Relaxed structures from a DFT study of Ta on Ti's site at the stacking fault on (001) in TiSi2 (Fddd)

They can include metastable forms and reference structures, such as a clean host or a free molecule. Learned potentials proposed many of the starting structures, and made any amorphous part.

A guest at one site (Si72TaTi35), relaxed in r2SCAN:
108
Lattice="7.1151 4.1322 0 -7.1573 4.1322 0 -1.1788 -2.0661 25.6527" pbc="T T T"
Si 1.16 0.674 1.022
Ti -1.198 2.067 1.025
Ti 3.559 2.067 1.024
Si -3.56 3.457 1.022
Si 1.198 3.457 1.022
Si 5.955 3.457 1.022
Si -1.24 4.806 1.022
Si 3.518 4.806 1.022
Ti 1.159 6.199 1.024
Si 0.016 1.389 3.154
Si -2.417 2.739 3.154
Si 2.341 2.739 3.154
Ti -4.781 4.129 3.151
Ti -0.023 4.129 3.15
Ti 4.734 4.129 3.15
Si -2.383 5.522 3.154
Si 2.374 5.521 3.154
Si -0.059 6.871 3.154
Ti 0.001 -0.001 5.283
Si -2.361 1.386 5.281
Si 2.397 1.386 5.281
Si -4.797 2.739 5.281
Si -0.04 2.739 5.281
Si 4.717 2.739 5.281
Ti -2.399 4.131 5.283
Ti 2.359 4.131 5.283
Si -0.003 5.518 5.281
Si -1.231 0.671 7.416
Ti -3.581 2.061 7.399
Ti 1.177 2.061 7.399
Si -5.927 3.454 7.415
Si -1.168 3.456 7.415
Si 3.588 3.454 7.416
Si -3.632 4.802 7.415
Si 1.127 4.803 7.415
Ti -1.223 6.193 7.399
Si 1.159 0.686 9.553
Ti -1.197 2.065 9.564
Ti 3.562 2.062 9.564
Si -3.546 3.437 9.554
Si 1.203 3.436 9.552
Si 5.967 3.434 9.552
Si -1.249 4.818 9.555
Si 3.511 4.82 9.553
Ti 1.161 6.195 9.562
Si 0.004 1.299 11.692
Si -2.415 2.796 11.704
Si 2.358 2.83 11.69
Ti -4.777 4.128 11.686
Ti -0.019 4.127 11.686
Ti 4.739 4.128 11.678
Si -2.38 5.465 11.707
Si 2.375 5.459 11.704
Si -0.055 6.934 11.702
Si -1.232 0.736 13.857
Ti -3.587 2.071 13.884
Ta 1.177 2.071 13.886
Si -5.945 3.397 13.863
Si -1.203 3.406 13.86
Si 3.586 3.401 13.86
Si -3.602 4.863 13.857
Si 1.14 4.872 13.86
Ti -1.217 6.203 13.884
Ti -0.003 0.006 15.997
Si -2.354 1.383 16.014
Si 2.439 1.372 16.029
Si -4.809 2.76 16.016
Si -0.087 2.771 16.03
Si 4.707 2.759 16.015
Ti -2.404 4.135 16.004
Ti 2.353 4.132 15.996
Si 0.005 5.514 16.016
Ti -2.377 0.005 18.17
Si -4.726 1.395 18.152
Si 0.033 1.392 18.153
Si -7.189 2.745 18.152
Si -2.435 2.743 18.154
Si 2.325 2.747 18.154
Ti -4.778 4.135 18.172
Ti -0.017 4.14 18.172
Si -2.364 5.528 18.154
Si -1.16 -0.673 20.287
Si -3.596 0.68 20.287
Si 1.161 0.68 20.289
Ti -5.959 2.067 20.285
Ti -1.201 2.067 20.284
Ti 3.556 2.067 20.284
Si -3.56 3.459 20.288
Si 1.198 3.459 20.289
Si -1.239 4.812 20.288
Si -1.216 0.677 22.414
Ti -3.576 2.069 22.417
Ti 1.181 2.069 22.418
Si -5.94 3.459 22.414
Si -1.182 3.459 22.414
Si 3.575 3.459 22.414
Si -3.616 4.809 22.415
Si 1.141 4.809 22.414
Ti -1.219 6.201 22.417
Ti -0.001 -0.001 24.544
Si -2.36 1.392 24.546
Si 2.398 1.392 24.547
Si -4.797 2.741 24.546
Si -0.04 2.742 24.547
Si 4.718 2.742 24.546
Ti -2.401 4.131 24.544
Ti 2.356 4.131 24.544
Si -0.003 5.524 24.547

A guest at one site (Si72TaTi35), relaxed in r2SCAN:
108
Lattice="7.1151 4.1322 0 -7.1573 4.1322 0 -1.1788 -2.0661 25.6527" pbc="T T T"
Si 1.16 0.674 1.022
Ti -1.198 2.067 1.025
Ti 3.559 2.067 1.025
Si -3.56 3.457 1.023
Si 1.198 3.457 1.023
Si 5.955 3.457 1.022
Si -1.24 4.807 1.022
Si 3.518 4.806 1.022
Ti 1.159 6.199 1.025
Si 0.016 1.39 3.155
Si -2.417 2.739 3.155
Si 2.34 2.739 3.155
Ti -4.781 4.129 3.151
Ti -0.023 4.129 3.151
Ti 4.734 4.129 3.151
Si -2.384 5.522 3.155
Si 2.374 5.522 3.155
Si -0.059 6.871 3.155
Ti 0.001 -0.001 5.284
Si -2.361 1.386 5.282
Si 2.397 1.386 5.282
Si -4.798 2.74 5.282
Si -0.04 2.74 5.282
Si 4.717 2.739 5.282
Ti -2.399 4.131 5.285
Ti 2.358 4.131 5.285
Si -0.004 5.518 5.282
Si -1.232 0.671 7.417
Ti -3.581 2.061 7.399
Ti 1.176 2.061 7.4
Si -5.927 3.454 7.417
Si -1.17 3.454 7.417
Si 3.588 3.454 7.417
Si -3.631 4.803 7.417
Si 1.126 4.803 7.417
Ti -1.223 6.193 7.4
Si 1.152 0.686 9.554
Ti -1.196 2.063 9.567
Ti 3.561 2.063 9.565
Si -3.551 3.436 9.553
Si 1.208 3.435 9.554
Si 5.966 3.436 9.553
Si -1.247 4.819 9.555
Si 3.512 4.819 9.554
Ti 1.16 6.196 9.566
Si 0.022 1.329 11.706
Si -2.415 2.803 11.702
Si 2.343 2.8 11.704
Ti -4.776 4.13 11.679
Ti -0.019 4.128 11.68
Ti 4.738 4.126 11.679
Si -2.381 5.461 11.706
Si 2.377 5.458 11.704
Si -0.06 6.931 11.704
Si -1.24 0.764 13.84
Si -5.922 3.373 13.842
Ti -3.581 2.071 13.879
Ti 1.175 2.069 13.888
Si -1.191 3.397 13.856
Si 3.569 3.397 13.855
Si -3.616 4.873 13.853
Si 1.144 4.871 13.854
Ti -1.222 6.205 13.888
Ta -0.004 0.003 15.999
Si -2.365 1.39 16.01
Si 2.41 1.383 16.009
Si -4.797 2.753 16.011
Si -0.059 2.774 16.011
Si 4.699 2.758 16.01
Ti -2.406 4.139 16
Ti 2.356 4.13 16
Si 0.011 5.499 16.01
Ti -2.376 0.005 18.164
Si -4.727 1.394 18.152
Si 0.049 1.426 18.167
Si -7.205 2.713 18.167
Si -2.429 2.746 18.153
Si 2.326 2.744 18.155
Ti -4.776 4.138 18.164
Ti -0.018 4.137 18.171
Si -2.367 5.527 18.155
Si -1.163 -0.668 20.29
Si -3.597 0.679 20.288
Si 1.165 0.675 20.29
Ti -5.955 2.067 20.288
Ti -1.203 2.066 20.288
Ti 3.557 2.067 20.288
Si -3.558 3.46 20.288
Si 1.201 3.463 20.29
Si -1.241 4.808 20.29
Si -1.215 0.677 22.417
Ti -3.576 2.069 22.418
Ti 1.182 2.068 22.417
Si -5.94 3.458 22.417
Si -1.182 3.459 22.416
Si 3.576 3.459 22.415
Si -3.616 4.809 22.415
Si 1.142 4.809 22.416
Ti -1.218 6.202 22.417
Ti -0.001 -0.001 24.545
Si -2.36 1.392 24.548
Si 2.398 1.392 24.547
Si -4.797 2.741 24.547
Si -0.038 2.741 24.547
Si 4.718 2.741 24.547
Ti -2.401 4.131 24.544
Ti 2.357 4.132 24.544
Si -0.003 5.524 24.548

A guest at one site (Si72TaTi35), relaxed in r2SCAN:
108
Lattice="7.1151 4.1322 0 -7.1573 4.1322 0 -1.1788 -2.0661 25.6527" pbc="T T T"
Si 1.16 0.674 1.023
Ti -1.199 2.067 1.026
Ti 3.559 2.067 1.027
Si -3.56 3.456 1.024
Si 1.197 3.456 1.024
Si 5.955 3.456 1.024
Si -1.239 4.807 1.024
Si 3.518 4.807 1.024
Ti 1.159 6.199 1.026
Si 0.016 1.389 3.156
Si -2.417 2.739 3.156
Si 2.34 2.739 3.156
Ti -4.781 4.129 3.152
Ti -0.023 4.129 3.152
Ti 4.734 4.129 3.152
Si -2.383 5.522 3.156
Si 2.374 5.522 3.156
Si -0.059 6.871 3.156
Ti 0 -0.001 5.286
Si -2.361 1.386 5.282
Si 2.397 1.385 5.282
Si -4.798 2.74 5.282
Si -0.041 2.739 5.282
Si 4.717 2.739 5.282
Ti -2.399 4.131 5.285
Ti 2.358 4.131 5.285
Si -0.003 5.518 5.282
Si -1.231 0.67 7.418
Ti -3.581 2.061 7.401
Ti 1.176 2.061 7.4
Si -5.927 3.455 7.418
Si -1.17 3.455 7.417
Si 3.588 3.455 7.417
Si -3.631 4.802 7.418
Si 1.126 4.802 7.418
Ti -1.223 6.193 7.4
Si 1.153 0.687 9.555
Ti -1.197 2.063 9.564
Ti 3.56 2.063 9.566
Si -3.55 3.435 9.554
Si 1.208 3.435 9.554
Si 5.965 3.435 9.554
Si -1.247 4.819 9.555
Si 3.511 4.819 9.556
Ti 1.161 6.195 9.566
Si 0.018 1.328 11.705
Si -2.413 2.8 11.703
Si 2.343 2.799 11.704
Ti -4.777 4.128 11.681
Ti -0.02 4.129 11.681
Ti 4.739 4.127 11.681
Si -2.382 5.462 11.706
Si 2.377 5.462 11.706
Si -0.056 6.932 11.703
Si -1.217 0.742 13.854
Ti -3.578 2.071 13.879
Ti 1.174 2.071 13.879
Si -5.947 3.403 13.855
Si -1.187 3.395 13.856
Si 3.571 3.399 13.855
Si -3.615 4.866 13.853
Si 1.139 4.871 13.853
Ti -1.223 6.203 13.877
Ti -0.002 0.003 16.002
Si -2.354 1.376 16.006
Si 2.424 1.409 15.99
Si -4.828 2.733 15.99
Si -0.05 2.766 16.007
Si 4.705 2.763 16.004
Ti -2.405 4.135 16.001
Ti 2.354 4.135 15.995
Si 0.006 5.512 16.003
Si 0.022 1.409 18.147
Si -7.194 2.741 18.15
Si -2.421 2.731 18.147
Si -2.362 5.531 18.149
Ti -2.375 0.002 18.167
Si -4.72 1.383 18.15
Si 2.321 2.756 18.15
Ta -4.777 4.137 18.168
Ti -0.02 4.141 18.167
Si -1.161 -0.672 20.292
Si -3.595 0.679 20.289
Si 1.121 0.682 20.306
Ti -5.957 2.069 20.281
Ti -1.201 2.067 20.286
Ti 3.555 2.065 20.281
Si -3.52 3.457 20.306
Si 1.197 3.461 20.289
Si -1.237 4.811 20.292
Si -1.221 0.677 22.419
Ti -3.578 2.066 22.424
Ti 1.183 2.072 22.424
Si -5.937 3.455 22.418
Si -1.177 3.459 22.419
Si 3.577 3.459 22.417
Si -3.619 4.814 22.419
Si 1.14 4.81 22.417
Ti -1.218 6.202 22.423
Ti -0.001 -0.001 24.544
Si 4.719 2.742 24.549
Ti -2.401 4.132 24.545
Ti 2.357 4.131 24.546
Si -0.002 5.524 24.549
Si -2.361 1.392 24.55
Si 2.397 1.392 24.551
Si -4.796 2.742 24.551
Si -0.038 2.742 24.55

A guest at one site (Si72TaTi35), relaxed in r2SCAN:
108
Lattice="7.1151 4.1322 0 -7.1573 4.1322 0 -1.1788 -2.0661 25.6527" pbc="T T T"
Si 1.159 0.675 1.025
Ti -1.198 2.067 1.03
Ti 3.558 2.064 1.031
Si -3.559 3.456 1.026
Si 1.2 3.451 1.027
Si 5.96 3.457 1.028
Si -1.244 4.806 1.027
Si 3.516 4.812 1.027
Ti 1.161 6.202 1.031
Si 0.016 1.389 3.158
Si -2.416 2.739 3.158
Si 2.342 2.739 3.16
Ti -4.781 4.129 3.153
Ti -0.023 4.128 3.152
Ti 4.734 4.129 3.153
Si -2.384 5.521 3.159
Si 2.372 5.521 3.16
Si -0.059 6.871 3.159
Ti 0.001 -0.001 5.287
Si -2.361 1.385 5.284
Si 2.396 1.385 5.284
Si -4.798 2.739 5.284
Si -0.041 2.739 5.284
Si 4.717 2.74 5.284
Ti -2.399 4.13 5.287
Ti 2.358 4.131 5.288
Si -0.004 5.516 5.284
Si -1.231 0.67 7.42
Ti -3.581 2.06 7.402
Ti 1.176 2.061 7.402
Si -5.927 3.454 7.419
Si -1.17 3.454 7.42
Si 3.588 3.454 7.42
Si -3.631 4.801 7.42
Si 1.126 4.802 7.42
Ti -1.224 6.193 7.402
Si 1.154 0.687 9.557
Ti -1.197 2.063 9.568
Ti 3.561 2.063 9.568
Si -3.549 3.434 9.556
Si 1.208 3.434 9.557
Si 5.965 3.434 9.556
Si -1.246 4.818 9.557
Si 3.511 4.818 9.557
Ti 1.161 6.195 9.568
Si 0.018 1.328 11.709
Si -2.414 2.8 11.707
Si 2.344 2.799 11.706
Ti -4.777 4.127 11.683
Ti -0.019 4.127 11.683
Ti 4.738 4.127 11.683
Si -2.382 5.46 11.709
Si 2.376 5.461 11.709
Si -0.056 6.931 11.707
Si -1.218 0.738 13.856
Ti -3.581 2.071 13.883
Ti 1.176 2.071 13.882
Si -5.945 3.399 13.858
Si -1.187 3.4 13.858
Si 3.57 3.399 13.859
Si -3.618 4.869 13.856
Si 1.14 4.87 13.856
Ti -1.223 6.203 13.883
Ti -0.004 0.004 15.998
Si -2.354 1.379 16.007
Si 2.403 1.379 16.005
Si -4.808 2.765 16.007
Si -0.05 2.765 16.006
Si 4.707 2.765 16.008
Ti -2.404 4.135 15.997
Ti 2.354 4.135 15.998
Si 0.004 5.511 16.006
Si -4.724 1.401 18.143
Si 0.028 1.402 18.143
Si -7.19 2.74 18.143
Si -2.43 2.742 18.145
Si 2.33 2.739 18.143
Si -2.369 5.53 18.145
Ti -2.376 0.006 18.161
Ti -4.773 4.138 18.16
Ti -0.022 4.138 18.16
Si -1.158 -0.674 20.278
Si 1.142 0.647 20.264
Si -3.598 0.682 20.278
Ti -5.959 2.067 20.279
Ti -1.198 2.067 20.284
Ti 3.554 2.068 20.284
Si -3.559 3.456 20.281
Si 1.217 3.493 20.265
Si -1.239 4.816 20.281
Si -1.225 0.672 22.413
Ti -3.574 2.066 22.417
Ta 1.182 2.069 22.417
Si -5.932 3.446 22.414
Si -1.19 3.472 22.411
Si 3.585 3.465 22.412
Si -3.608 4.796 22.411
Si 1.134 4.822 22.414
Ti -1.22 6.205 22.416
Ti 0 0.001 24.541
Ti -2.401 4.131 24.547
Ti 2.356 4.129 24.541
Si -2.361 1.393 24.553
Si 2.436 1.392 24.567
Si -4.795 2.74 24.55
Si -0.077 2.743 24.566
Si 4.72 2.74 24.553
Si -0.004 5.526 24.551

A guest at one site (Si72TaTi35), relaxed in r2SCAN:
108
Lattice="7.1151 4.1322 0 -7.1573 4.1322 0 -1.1788 -2.0661 25.6527" pbc="T T T"
Si 1.142 0.64 1.042
Ti -1.196 2.066 1.023
Ti 3.557 2.067 1.023
Si -3.56 3.454 1.026
Si 1.215 3.489 1.042
Si 5.956 3.455 1.029
Si -1.24 4.809 1.026
Si 3.517 4.807 1.028
Ti 1.159 6.199 1.028
Si 0.013 1.393 3.161
Si -2.417 2.737 3.159
Si 2.344 2.734 3.161
Ti -4.778 4.128 3.157
Ti -0.026 4.128 3.157
Ti 4.734 4.129 3.157
Si -2.384 5.523 3.159
Si 2.376 5.525 3.161
Si -0.061 6.867 3.161
Ti 0.001 -0.001 5.287
Si -2.361 1.385 5.285
Si 2.397 1.384 5.287
Si -4.798 2.739 5.286
Si -0.04 2.74 5.287
Si 4.717 2.739 5.285
Ti -2.399 4.131 5.288
Ti 2.358 4.13 5.287
Si -0.003 5.517 5.286
Si -1.231 0.669 7.421
Ti -3.581 2.061 7.403
Ti 1.176 2.06 7.404
Si -5.928 3.454 7.421
Si -1.17 3.455 7.421
Si 3.588 3.454 7.42
Si -3.631 4.801 7.421
Si 1.127 4.802 7.421
Ti -1.224 6.193 7.403
Si 1.154 0.686 9.558
Ti -1.197 2.063 9.569
Ti 3.561 2.063 9.569
Si -3.549 3.435 9.557
Si 1.208 3.434 9.557
Si 5.965 3.434 9.557
Si -1.247 4.819 9.558
Si 3.511 4.819 9.558
Ti 1.161 6.195 9.569
Si 0.018 1.329 11.71
Si -2.413 2.8 11.708
Si 2.344 2.799 11.708
Ti -4.776 4.128 11.684
Ti -0.019 4.128 11.684
Ti 4.738 4.128 11.684
Si -2.382 5.46 11.71
Si 2.376 5.461 11.71
Si -0.056 6.932 11.708
Si -1.218 0.738 13.857
Ti -3.581 2.071 13.883
Ti 1.177 2.071 13.884
Si -5.944 3.399 13.859
Si -1.187 3.399 13.859
Si 3.571 3.399 13.86
Si -3.618 4.87 13.857
Si 1.14 4.871 13.857
Ti -1.223 6.204 13.884
Ti -0.003 0.004 15.997
Si -2.354 1.379 16.008
Si 2.405 1.38 16.009
Si -4.808 2.765 16.009
Si -0.05 2.765 16.009
Si 4.707 2.764 16.01
Ti -2.403 4.136 15.998
Ti 2.354 4.136 15.998
Si 0.004 5.512 16.008
Si -4.727 1.397 18.145
Si 0.031 1.397 18.144
Si -7.187 2.744 18.144
Si -2.43 2.744 18.145
Si 2.327 2.744 18.146
Si -2.369 5.529 18.146
Ti -2.376 0.006 18.165
Ti -4.777 4.138 18.165
Ti -0.019 4.138 18.165
Si -1.158 -0.679 20.28
Si -3.601 0.681 20.28
Si 1.159 0.687 20.28
Ti -5.96 2.065 20.275
Ti -1.199 2.071 20.276
Ti 3.557 2.068 20.277
Si -3.555 3.46 20.28
Si 1.2 3.459 20.282
Si -1.241 4.814 20.282
Si -1.254 0.678 22.392
Ti -3.576 2.07 22.413
Ti 1.181 2.068 22.418
Si -5.902 3.458 22.392
Si -1.185 3.461 22.408
Si 3.574 3.461 22.406
Si -3.615 4.808 22.406
Si 1.144 4.807 22.408
Ti -1.217 6.204 22.419
Ta -0.001 -0.001 24.543
Si -2.368 1.404 24.547
Si 2.406 1.397 24.546
Si -4.788 2.729 24.547
Si 4.709 2.736 24.546
Si -0.046 2.755 24.544
Ti -2.403 4.135 24.543
Ti 2.358 4.128 24.543
Si 0.004 5.51 24.545
